Relaxed surfaces of BaLa2NiO5 (P-421m)

Miller indices refer to the conventional cell with roughly a = 5.5 Å, c = 18.1 Å. A slab's termination, or an adsorbate's site, needn't be the most stable one. Unless it was free, the lattice is the bulk crystal's, which may come from another functional.

A (001) slab (4 Ba, 8 La, 4 Ni and 20 O atoms), relaxed in r2SCAN+rVV10+U:
36
Lattice="5.4959 0 0 0 5.4959 0 0 0 31.0837" pbc="T T F"
Ba 4.129 1.38 7.921
Ba 1.366 4.113 7.921
O 1.423 1.323 8.303
O 4.073 4.169 8.304
O 4.272 1.523 10.274
O 1.224 3.971 10.274
La 1.331 1.416 10.719
La 4.165 4.078 10.719
O 2.748 5.495 12.226
O 0 0 12.428
Ni 4.12 1.372 12.434
O 2.748 2.747 12.427
Ni 1.376 4.123 12.434
O 0 2.748 12.616
La 1.418 1.33 14.126
La 4.078 4.166 14.126
O 3.945 1.198 14.64
O 1.55 4.298 14.64
O 1.198 1.55 16.444
O 4.298 3.946 16.444
La 4.166 1.418 16.958
La 1.33 4.078 16.958
O 2.748 0 18.467
Ni 1.372 1.376 18.649
Ni 4.124 4.121 18.649
O 0 0.001 18.656
O 2.748 2.748 18.656
O 0 2.749 18.857
La 4.079 1.332 20.365
La 1.417 4.166 20.365
O 1.524 1.225 20.81
O 3.972 4.273 20.81
O 4.171 1.425 22.78
O 1.325 4.075 22.78
Ba 1.381 1.368 23.163
Ba 4.114 4.131 23.163

A (211) slab (20 Ba, 40 La, 20 Ni and 100 O atoms), relaxed in r2SCAN+rVV10+U with the first 67 atoms held:
180
Lattice="12.2891 0 0 -4.9156 18.2214 0 0 0 27.9884" pbc="T T F"
O -1.927 15.753 11.732
Ni -1.843 13.604 11.77
O 6.784 3.077 11.888
Ba 0.605 2.782 12.002
O 2.458 7.114 12.035
O 8.602 7.345 12.004
La 4.364 11.924 12.022
O 4.045 9.615 12.228
O 6.145 13.925 12.348
Ba 6.762 0.035 12.37
La -1.864 9.127 12.444
O 0 13.694 12.38
O -4.377 17.949 12.395
O 1.927 15.851 12.453
Ni 4.3 7.435 12.611
La 10.47 5.728 12.771
La 8.06 15.47 12.782
O 4.552 5.331 12.982
Ni 1.843 13.77 12.991
Ba 4.31 2.948 13.225
O 0 7.511 13.221
O 6.145 7.735 13.191
La 7.925 12.084 13.198
O 10.421 3.263 13.256
La 1.864 9.276 13.538
O 1.758 11.613 13.542
Ba 10.443 0.203 13.605
O 8.244 9.804 13.616
O -2.458 13.636 13.628
O 3.687 13.86 13.597
O -0.539 18.122 13.663
Ni 7.989 7.601 13.83
O 7.737 5.475 14.034
La -0.687 15.629 13.952
La 1.819 5.914 14.132
Ni 5.531 13.935 14.206
O 5.447 16.085 14.167
O 1.869 3.408 14.324
O 5.616 11.71 14.251
Ba 7.979 3.113 14.437
O 3.687 7.677 14.439
O 9.831 7.446 14.47
La -0.552 12.255 14.457
O -0.871 9.947 14.664
O 7.912 0.059 14.83
Ba 1.846 0.366 14.805
O 7.373 14.026 14.815
O 1.229 14.257 14.783
La 5.509 9.458 14.88
O -2.989 16.183 14.889
Ni -0.616 7.767 15.046
La 5.554 6.06 15.206
La 3.145 15.802 15.218
O -0.364 5.663 15.418
Ni -3.073 14.102 15.426
O 1.229 8.067 15.626
La 3.01 12.416 15.633
Ba -0.605 3.28 15.661
O 5.505 3.594 15.691
O 7.373 7.843 15.657
Ba 5.527 0.535 16.04
La 9.238 9.607 15.973
O -3.158 11.945 15.977
O -1.229 14.191 16.033
O 11.75 0.232 16.098
O 3.329 10.136 16.051
O 4.916 13.967 16.063
O 10.204 6.599 8.265
Ni -0.4 12.719 8.274
Ba 1.67 2.153 8.448
La 8.055 5.118 8.393
O 3.681 7.109 8.487
O 7.939 2.844 8.649
O 1.588 4.473 8.577
O 7.631 12.903 8.631
O -0.83 10.977 8.74
La 5.562 11.509 8.692
O 1.171 13.447 8.753
Ba 2.925 17.7 8.807
Ni 5.524 7.098 8.947
La -0.832 8.575 8.918
O 5.531 9.336 9.093
O -3.25 17.397 9.075
O 5.692 4.933 9.29
Ni 3.014 13.335 9.334
La -3.379 15.11 9.272
La -0.453 5.171 9.353
O 1.009 7.255 9.373
O 7.386 7.017 9.503
O 3.238 11.204 9.538
O 2.948 15.438 9.479
Ba 5.597 2.541 9.593
O -1.439 13.698 9.561
O -0.505 2.579 9.676
La -3.018 11.59 9.765
La 3.172 8.868 9.949
O 4.88 13.341 9.943
La 3.095 5.525 9.958
O 0.782 17.621 10.019
Ba 6.768 17.99 10.045
Ni 9.237 7.141 10.121
O 9.303 9.296 10.083
La 0.724 15.196 10.418
O 6.928 15.577 10.363
O 9.222 5.019 10.468
Ni 6.765 13.514 10.492
O 3.075 2.604 10.642
Ba 9.286 2.553 10.757
O 5.012 7.212 10.816
O -1.263 7.29 10.864
O 6.708 11.337 10.95
La 0.668 11.715 10.859
La 6.829 8.91 11.094
O 4.27 17.824 11.086
Ba -1.741 18.114 11.066
O 0.753 9.491 11.242
O 2.464 13.303 11.201
O 8.595 13.511 11.209
Ni 0.638 7.287 11.363
La 4.282 15.314 11.48
O 0.332 5.17 11.639
La 6.688 5.574 11.704
O -1.709 11.467 11.863
Ni 3.046 7.912 16.322
La 6.77 15.958 16.363
O 2.925 5.864 16.518
O 0.634 16.382 16.542
La 9.152 6.237 16.594
O 0.669 12.03 16.693
Ni 0.604 14.284 16.67
O 9.271 3.711 16.891
O 4.915 7.934 16.851
O -1.236 8.052 16.859
La 6.795 12.613 16.925
Ba 2.995 3.434 16.959
La 0.416 9.836 17.25
O 6.689 10.215 17.19
O 2.499 14.348 17.174
O -3.772 14.466 17.205
Ba 9.157 0.767 17.254
O 3.056 0.681 17.464
Ni 6.748 8.068 17.539
O 4.418 16.503 17.469
O 6.689 5.976 17.593
La 0.543 6.317 17.625
Ni 4.299 14.36 17.924
Ba 6.754 3.549 17.976
O 0.423 3.895 18.015
La -1.763 16.067 18.042
O 8.65 8.24 18.098
O 4.105 12.266 18.088
La -1.955 12.725 18.074
O 6.693 0.731 18.349
La 4.239 9.972 18.291
O -1.796 10.323 18.321
Ba 0.555 0.792 18.463
O 2.673 7.921 18.503
O 6.157 14.521 18.521
O 10.507 6.042 18.562
La 4.604 6.446 18.725
Ni -1.776 8.122 18.717
O 0.213 14.244 18.656
La 1.704 16.388 18.681
O 7.773 16.642 18.79
O 4.517 4.156 18.94
O 8.064 12.176 18.943
La 2.057 12.975 19.144
Ni 8.02 14.574 19.079
Ba 10.577 3.801 19.231
La 7.92 10.021 19.332
O 1.958 10.576 19.28
O 10.464 0.493 19.37
O 0.042 7.987 19.358
O 5.89 8.621 19.425
O -2.432 14.505 19.522
O -0.311 17.069 19.521
Ba 4.506 1.165 19.606
La 5.459 16.428 19.646
Ni 1.573 8.837 19.78
O 3.357 15.005 19.763

A (101) slab (8 Ba, 16 La, 8 Ni and 40 O atoms), relaxed in r2SCAN+rVV10+U with the first 33 atoms held:
72
Lattice="5.4959 0 0 0 18.8728 0 0 0 28.1412" pbc="T T F"
O 1.187 13.202 11.839
Ni 1.373 4.458 11.853
O 4.066 15.269 12.214
La 4.169 6.096 12.304
O 1.183 6.629 12.315
O 0 10.604 12.289
O 2.748 10.821 12.355
Ba 1.367 15.545 12.364
O 0 4.051 13.166
O 2.748 4.267 13.232
O 3.931 8.242 13.206
La 1.421 8.775 13.217
Ba 4.115 18.2 13.158
O 1.318 18.476 13.308
O 3.935 1.67 13.683
Ni 4.121 10.413 13.668
La 1.428 2.035 13.933
La 1.32 12.068 14.114
O 4.309 12.51 14.11
Ni 4.123 3.657 14.484
La 1.327 5.269 15.022
O 0 10.02 14.984
O 1.43 14.436 14.95
Ba 4.129 14.748 14.98
O 2.748 10.244 15.052
O 4.313 5.718 15.31
O 1.565 7.553 15.469
O 0 3.028 15.727
O 2.748 3.251 15.795
La 4.075 8.002 15.757
Ba 1.381 17.396 15.799
O 4.178 17.708 15.829
Ni 1.375 9.614 16.295
Ba 4.117 0.979 7.993
O 0.531 5.533 8.153
O 1.259 1.234 8.306
O 3.96 3.21 8.734
La 1.372 3.527 8.873
Ni 4.285 5.239 9.155
La 1.28 6.92 9.835
O 3.35 11.644 9.954
O 4.285 7.254 10.066
O 2.69 4.988 10.384
Ba 1.378 0.098 10.513
O 1.546 9.198 10.462
O 4.166 0.531 10.573
O 5.405 4.677 10.615
La 4.035 9.542 10.618
Ni 1.532 11.204 10.947
O 1.524 2.387 11.328
La 4.057 2.791 11.364
La 4.151 12.897 11.667
O 1.52 0.842 16.364
La 4.052 1.181 16.459
La 4.144 11.234 16.837
O 1.201 11.629 17.007
Ni 1.527 2.752 17.153
O 5.423 9.06 17.449
La 4.146 4.534 17.512
O 1.187 4.864 17.532
O 4.064 13.522 17.551
Ba 1.341 13.941 17.661
O 2.698 9.179 17.774
O 3.365 2.473 18.195
O 3.905 6.764 18.253
La 1.4 7.141 18.318
Ni 4.287 8.71 18.968
La 1.287 10.522 19.28
O 4.26 10.839 19.328
O 1.418 12.79 19.916
O 0.563 8.416 19.967
Ba 4.089 13.066 20.153

A (211) slab (20 Ba, 40 La, 20 Ni and 100 O atoms, net moment 2 μB), relaxed in r2SCAN+rVV10+U with the first 69 atoms held:
180
Lattice="12.2891 0 0 -4.9156 18.2214 0 0 0 28.3763" pbc="T T F"
Ba 6.762 0.035 11.942
La -1.864 9.127 12.017
O 0 13.694 11.953
O -4.377 17.949 11.968
Ni 4.3 7.435 12.184
La 10.47 5.728 12.344
La 8.06 15.47 12.355
O 4.552 5.331 12.555
Ni 1.843 13.77 12.564
Ba 4.31 2.948 12.798
O 10.421 3.263 12.829
O 0 7.511 12.794
O 6.145 7.735 12.764
La 7.925 12.084 12.771
La 1.864 9.276 13.111
O 1.758 11.613 13.115
Ba 10.443 0.203 13.178
O 8.244 9.804 13.188
O -2.458 13.636 13.201
O 3.687 13.86 13.17
O -0.539 18.122 13.236
Ni 7.989 7.601 13.403
La -0.687 15.629 13.525
O 7.737 5.475 13.607
La 1.819 5.914 13.705
O 5.447 16.085 13.74
O 5.616 11.71 13.824
Ni 5.531 13.935 13.779
O 1.869 3.408 13.897
Ba 7.979 3.113 14.01
O 9.831 7.446 14.043
O 3.687 7.677 14.012
La -0.552 12.255 14.03
O -0.871 9.947 14.237
O 7.912 0.059 14.403
Ba 1.846 0.366 14.378
O 7.373 14.026 14.388
O 1.229 14.257 14.356
La 5.509 9.458 14.453
O -2.989 16.183 14.461
Ni -0.616 7.767 14.619
La 5.554 6.06 14.779
La 3.145 15.802 14.791
O -0.364 5.663 14.99
Ni -3.073 14.102 14.999
Ba -0.605 3.28 15.234
O 7.373 7.843 15.23
O 1.229 8.067 15.199
La 3.01 12.416 15.206
O 5.505 3.594 15.264
La 9.238 9.607 15.546
Ba 5.527 0.535 15.613
O 3.329 10.136 15.624
O -3.158 11.945 15.55
O 4.916 13.967 15.636
O -1.229 14.191 15.606
O 11.75 0.232 15.671
Ni 3.074 7.933 15.838
O 2.822 5.806 16.043
La 6.687 15.961 15.96
La 9.193 6.245 16.14
Ni 0.615 14.267 16.214
O 0.531 16.416 16.176
O 9.242 3.74 16.332
O 0.7 12.041 16.259
Ba 3.063 3.445 16.445
O -1.229 8.008 16.447
O 4.916 7.777 16.479
La 6.822 12.587 16.465
O 7.608 12.71 8.199
La 5.545 11.394 8.282
Ba 2.822 17.454 8.314
O 5.363 9.143 8.536
Ni 5.59 6.98 8.586
O -3.154 17.159 8.675
O 5.109 5.08 8.827
O 2.614 15.122 8.788
Ni 3.038 13.231 8.912
La -3.219 15.007 8.914
Ba 5.375 2.747 8.996
O 1.64 6.752 9.043
O 3.154 11.234 8.996
La -0.514 5.295 9.117
O 7.328 6.99 9.328
La -3.001 11.542 9.305
O -1.061 13.243 9.281
O -0.623 3.03 9.439
O 4.862 13.363 9.492
Ba 6.898 17.963 9.467
La 3.051 8.87 9.633
O 0.694 17.509 9.678
Ni 9.198 7.201 9.753
O 9.017 9.411 9.861
O 7.039 15.522 9.931
Ni 6.765 13.449 10.027
O 9.514 5.095 10.116
La 0.592 15.173 10.077
La 3.128 5.382 10.189
Ba 9.321 2.707 10.271
O 4.751 7.229 10.294
O -1.206 7.259 10.256
O 3.248 2.895 10.455
O 6.556 11.298 10.473
La 0.597 11.716 10.509
O 4.298 17.604 10.536
Ba -1.762 18.15 10.51
La 6.782 8.914 10.711
O 2.375 13.263 10.719
O 8.612 13.354 10.745
O 0.922 9.498 10.806
Ni 0.661 7.334 10.879
La 4.293 15.269 11.052
O -1.917 15.63 11.057
O 6.746 3.112 11.226
O 0.518 5.177 11.214
La 6.799 5.561 11.232
Ni -1.807 13.518 11.295
O -1.647 11.413 11.472
Ba 0.707 2.716 11.557
O 8.655 7.275 11.604
O 2.445 7.244 11.653
La 4.344 11.939 11.68
O 4.043 9.645 11.781
O 6.146 13.818 11.884
O 1.923 15.81 12
O 6.559 10.232 16.718
La 0.594 9.772 16.831
O 2.469 14.404 16.79
O -3.708 14.534 16.771
Ba 9.003 0.755 16.914
O 4.47 16.538 16.91
O 3.071 0.464 17.011
Ni 6.748 8.082 17.109
La 0.59 6.384 17.346
La -1.847 16.132 17.321
O 6.993 6.023 17.408
Ni 4.28 14.303 17.532
O 2.389 8.273 17.605
O 8.655 8.34 17.563
La -1.904 12.757 17.664
O 0.598 3.847 17.85
O 3.97 12.236 17.758
O 6.541 0.563 18.049
Ba 0.497 0.804 17.983
Ba 6.631 3.637 17.95
La 4.185 9.989 18.026
O -1.676 10.405 17.989
O -0.008 14.375 18.005
O 6.182 14.495 18.024
O 10.256 6.135 18.348
Ni -1.829 8.267 18.342
O 7.775 16.641 18.312
La 1.698 16.22 18.428
O 8.105 12.342 18.513
La 4.275 6.7 18.572
Ni 8.029 14.521 18.633
O 4.135 4.013 18.792
O 10.455 0.563 18.905
Ba 10.261 3.676 18.883
La 1.824 12.925 18.915
O 0.022 8.333 18.974
La 7.97 10.116 19.038
O 6.364 8.332 19.1
O 1.559 10.584 19.084
O -2.391 14.647 19.146
La 5.507 16.43 19.23
Ba 4.449 0.82 19.26
O 3.634 15.162 19.286
O 2.009 6.254 19.371
O -0.558 16.65 19.354
La 8.198 6.713 19.517
Ni 1.899 8.368 19.482
O 8.128 4.514 19.788
O 3.758 8.505 19.849
Ni -0.634 14.634 19.805
O -0.598 12.578 19.89
Ba 2.004 4.088 19.991
La -0.635 10.301 20.125
O 9.574 8.912 20.188
O 1.107 14.713 20.292

A (210) slab (20 Ba, 40 La, 20 Ni and 100 O atoms), relaxed in r2SCAN+rVV10+U with the first 81 atoms held:
180
Lattice="12.2891 0 0 0 18.0549 0 0 0 29.318" pbc="T T F"
O 11.7 1.693 12.126
La 11.696 7.613 12.139
Ba 5.521 1.386 12.198
Ni 5.532 5.915 12.202
La 5.467 10.442 12.18
Ni 11.674 12.14 12.203
La 5.603 13.853 12.225
O 5.455 16.361 12.176
Ba 11.678 16.669 12.192
La 11.651 4.202 12.274
O 5.787 8.126 12.287
O 11.589 9.929 12.458
O 7.373 5.674 12.816
O 1.229 5.907 12.816
O 7.373 11.921 12.816
O 1.229 12.147 12.816
O 3.158 9.929 13.174
O 8.96 8.126 13.345
Ba 9.226 1.386 13.433
La 3.096 4.202 13.358
Ni 9.215 5.915 13.43
Ni 3.073 12.14 13.429
La 9.144 13.853 13.406
Ba 3.069 16.669 13.439
O 3.047 1.693 13.506
O 9.467 3.78 13.514
La 3.051 7.613 13.493
La 9.279 10.442 13.451
O 9.292 16.361 13.455
O 2.989 14.275 13.681
O 4.916 5.907 14.045
O 11.06 6.134 14.045
O 4.916 12.147 14.045
O 11.06 12.381 14.045
O 6.843 14.275 14.408
O 6.784 1.693 14.584
O 0.364 3.78 14.575
La 6.78 7.613 14.596
La 0.552 10.442 14.638
O 0.539 16.361 14.634
Ba 0.605 1.386 14.656
La 6.735 4.202 14.731
Ni 0.616 5.915 14.66
O 0.871 8.126 14.745
Ni 6.759 12.14 14.661
La 0.687 13.853 14.683
Ba 6.762 16.669 14.65
O 6.674 9.929 14.916
O 2.458 5.674 15.273
O 8.602 5.907 15.273
O 2.458 11.921 15.273
O 8.602 12.147 15.273
O 10.531 9.929 15.631
La 10.47 4.202 15.815
O 4.045 8.126 15.802
Ba 4.31 1.386 15.891
Ni 4.3 5.915 15.887
La 4.364 10.442 15.909
Ni 10.446 12.14 15.886
La 4.229 13.853 15.864
O 4.377 16.361 15.913
Ba 10.443 16.669 15.897
O 10.421 1.693 15.963
O 4.552 3.78 15.971
La 10.425 7.613 15.951
O 10.362 14.275 16.138
O 0 5.907 16.502
O 6.145 6.134 16.502
O 0 12.147 16.502
O 6.145 12.381 16.502
O 1.927 14.275 16.866
O 1.869 1.693 17.041
O 7.737 3.78 17.033
Ba 7.979 1.386 17.114
Ni 7.989 5.915 17.117
La 1.864 7.613 17.054
La 7.925 10.442 17.096
Ni 1.843 12.14 17.118
La 8.06 13.853 17.141
O 7.912 16.361 17.092
Ba 1.846 16.669 17.108
O 10.756 12.143 8.365
Ni 0.539 11.943 8.577
Ba 0.4 16.612 8.599
O 0.541 9.856 8.838
La 0.644 7.585 8.854
O 2.75 6.163 8.992
O 0.414 14.434 8.987
O 2.42 12.202 9.172
O 8.507 5.936 9.401
Ba 10.215 1.477 9.848
Ni 10.381 5.805 9.79
La 10.577 10.361 9.826
Ni 4.301 12.389 9.752
O 10.525 16.604 9.841
Ba 4.307 16.689 9.849
La 4.334 7.584 9.938
O 10.723 8.012 9.872
La 10.598 13.832 9.882
O 4.133 1.788 10.037
La 4.125 4.136 9.975
O 4.164 14.414 10.122
O 10.233 3.765 10.228
O 5.91 5.747 10.18
O 4.189 9.765 10.227
O 12.273 5.832 10.281
O 0.084 12.073 10.434
O 6.077 12.199 10.486
O 1.913 16.702 10.782
La 8.01 4.314 10.894
Ni 1.846 5.885 10.907
O 1.672 8.035 10.932
O 8.287 9.942 10.908
La 1.997 10.449 10.894
Ni 7.92 12.035 10.941
La 1.881 13.833 10.851
La 8.1 7.666 10.99
Ba 8.096 16.626 10.987
Ba 1.858 1.407 11.054
O 8.096 1.507 11.106
O 2.113 3.829 11.188
O 8.084 14.268 11.298
O 9.812 12.131 11.482
O 9.888 6.034 11.649
O 3.683 12.243 11.602
O 3.648 6.091 11.684
O 11.684 14.279 12.124
O 5.256 3.796 12.202
La 1.811 4.2 17.093
O 8.196 8.147 17.22
O 1.722 10.002 17.372
O 9.846 5.805 17.67
O 3.647 5.873 17.706
O 3.69 12.132 17.732
O 9.974 12.02 17.894
O 11.412 8.167 18.163
La 11.699 10.415 18.18
La 11.595 13.928 18.188
O 11.645 16.225 18.186
O 11.767 3.811 18.345
O 5.59 10.009 18.272
La 5.451 4.167 18.361
Ni 11.636 5.988 18.401
La 5.531 7.579 18.39
Ni 5.526 12.159 18.412
Ba 5.531 16.741 18.447
Ba 11.629 1.324 18.463
O 5.462 14.225 18.609
O 5.516 1.695 18.682
O 7.409 12.152 18.861
O 7.526 5.918 19.01
O 1.237 6.021 18.988
O 3.305 8.214 19.2
O 1.138 12.31 19.176
O 3.12 16.086 19.245
La 3.148 13.904 19.346
O 9.05 1.598 19.442
O 2.852 3.852 19.4
La 9.154 4.133 19.362
La 9.24 7.653 19.437
La 3.161 10.4 19.36
O 9.226 14.176 19.413
Ni 3.111 6.003 19.543
O 9.099 10.011 19.541
Ba 2.859 1.434 19.602
Ba 9.326 16.689 19.571
Ni 9.149 12.076 19.719
O 4.971 5.862 20.025
O 10.666 5.634 20.312
La 0.534 4.298 20.425
O 4.809 11.942 20.393
O 0.632 2.097 20.467
O 7.084 16.257 20.501
O 7.027 8.008 20.583
La 6.893 10.354 20.616
La 6.962 13.951 20.571
O 7.149 3.942 20.718
Ba 6.952 1.553 20.83
Ni 6.726 5.919 20.753
O 8.059 12.127 21.449

A (210) slab (20 Ba, 40 La, 20 Ni and 100 O atoms), relaxed in r2SCAN+rVV10+U with the first 68 atoms held:
180
Lattice="12.2891 0 0 0 18.0549 0 0 0 28.0891" pbc="T T F"
O 4.385 14.275 11.951
O 4.326 1.693 12.126
O 10.195 3.78 12.118
La 4.322 7.613 12.139
Ba 10.437 1.386 12.198
Ni 10.447 5.915 12.202
La 10.383 10.442 12.18
Ni 4.301 12.14 12.203
La 10.518 13.853 12.225
O 10.37 16.361 12.176
Ba 4.304 16.669 12.192
La 4.277 4.202 12.274
O 10.702 8.126 12.287
O 4.216 9.929 12.458
O 0 5.674 12.816
O 6.145 5.907 12.816
O 0 11.921 12.816
O 6.145 12.147 12.816
O 8.073 9.929 13.174
O 1.587 8.126 13.345
Ba 1.852 1.386 13.433
La 8.012 4.202 13.358
Ni 1.842 5.915 13.43
Ni 7.988 12.14 13.429
La 1.771 13.853 13.406
Ba 7.985 16.669 13.439
O 7.963 1.693 13.506
O 2.094 3.78 13.514
La 7.967 7.613 13.493
La 1.906 10.442 13.451
O 1.919 16.361 13.455
O 7.904 14.275 13.681
O 9.831 5.907 14.045
O 3.687 6.134 14.045
O 9.831 12.147 14.045
O 3.687 12.381 14.045
O 11.758 14.275 14.408
O 11.7 1.693 14.584
O 5.28 3.78 14.575
La 11.696 7.613 14.596
La 5.467 10.442 14.638
O 5.455 16.361 14.634
Ba 5.521 1.386 14.656
La 11.651 4.202 14.731
Ni 5.532 5.915 14.66
O 5.787 8.126 14.745
Ni 11.674 12.14 14.661
La 5.603 13.853 14.683
Ba 11.678 16.669 14.65
O 11.589 9.929 14.916
O 7.373 5.674 15.273
O 1.229 5.907 15.273
O 7.373 11.921 15.273
O 1.229 12.147 15.273
O 3.158 9.929 15.631
La 3.096 4.202 15.815
O 8.96 8.126 15.802
Ba 9.226 1.386 15.891
Ni 9.215 5.915 15.887
La 9.279 10.442 15.909
Ni 3.073 12.14 15.886
La 9.144 13.853 15.864
O 9.292 16.361 15.913
Ba 3.069 16.669 15.897
O 3.047 1.693 15.963
O 9.467 3.78 15.971
La 3.051 7.613 15.951
O 2.989 14.275 16.138
O 4.33 5.907 7.837
O 10.481 12.173 7.829
Ba 11.493 1.556 8.504
Ni 11.681 5.984 8.534
O 5.087 10.089 8.482
Ni 5.545 12.034 8.523
Ba 5.311 16.496 8.5
O 11.211 7.962 8.579
O 11.362 3.946 8.673
La 5.353 7.721 8.665
La 11.434 10.344 8.69
O 5.182 14.093 8.709
La 5.417 4.171 8.794
La 11.608 13.9 8.77
O 11.577 16.331 8.845
O 5.382 1.757 8.851
O 7.558 5.884 8.938
O 1.424 12.305 8.944
O 1.146 5.959 9.263
O 7.294 12.172 9.258
Ni 3.082 5.907 9.615
Ni 9.228 12.243 9.611
Ba 3.139 1.379 9.794
O 9.393 1.706 9.82
La 9.188 7.621 9.831
La 3.05 10.419 9.806
O 3.201 16.35 9.827
Ba 9.293 16.672 9.763
La 9.246 4.158 9.907
O 3.309 8.138 9.942
La 3.111 13.886 9.913
O 9.471 14.292 9.91
O 3.175 3.792 9.955
O 9.325 9.931 9.977
O 10.927 5.95 10.314
O 4.804 11.995 10.318
O 4.927 5.886 10.412
O 11.068 12.101 10.41
O 0.675 9.931 10.652
O 6.696 16.36 10.72
O 0.529 1.705 10.783
La 0.713 4.238 10.803
O 6.657 8.14 10.803
La 6.738 13.847 10.84
Ba 6.821 1.331 10.854
Ni 6.8 5.943 10.902
Ni 0.655 12.087 10.898
Ba 0.682 16.735 10.859
O 6.895 3.807 10.982
La 0.623 7.603 10.987
La 6.872 10.495 10.957
O 0.594 14.246 11.103
O 2.464 5.948 11.553
O 8.59 6.075 11.634
O 2.447 12.116 11.624
O 8.603 12.271 11.551
O 4.874 5.926 16.507
O 11.019 12.306 16.507
O 11.065 6.054 16.591
O 4.92 12.164 16.594
O 6.893 14.262 17.034
Ba 0.458 1.293 17.136
O 0.605 3.799 17.145
La 6.746 7.595 17.128
Ba 6.582 16.778 17.135
O 6.75 1.539 17.158
Ni 0.614 5.943 17.204
O 0.781 8.086 17.222
La 0.509 10.485 17.188
Ni 6.756 12.105 17.209
La 0.679 13.885 17.208
O 0.593 16.501 17.199
La 6.73 4.184 17.256
O 6.717 9.986 17.377
O 8.537 5.912 17.678
O 2.392 12.033 17.68
O 2.521 5.883 17.767
O 8.663 12.127 17.757
O 4.093 3.803 18.249
O 10.281 9.965 18.205
Ba 4.237 1.373 18.277
O 10.253 1.518 18.312
O 4.05 8.098 18.253
O 10.13 14.269 18.33
O 4.138 16.499 18.317
Ba 10.398 16.688 18.29
La 10.248 4.184 18.374
Ni 4.37 5.885 18.378
La 10.351 7.529 18.43
La 4.21 10.511 18.418
Ni 10.509 12.237 18.379
La 4.094 13.85 18.388
O 6.178 5.88 18.895
O 0.027 12.212 18.891
O 8.095 3.617 19.087
La 1.819 4.017 19.144
O 1.963 14.395 19.133
O 1.886 1.706 19.178
O 8.09 8.127 19.222
La 7.948 14.077 19.176
O 8.002 16.401 19.171
O 0.306 5.9 19.262
La 1.893 7.743 19.284
O 1.862 9.933 19.277
La 8.042 10.332 19.255
O 6.464 12.247 19.271
Ba 8.106 1.303 19.523
Ba 1.978 16.719 19.521
Ni 7.986 5.993 19.55
Ni 1.833 12.043 19.558
O 9.864 5.872 19.943
O 3.725 12.143 19.943
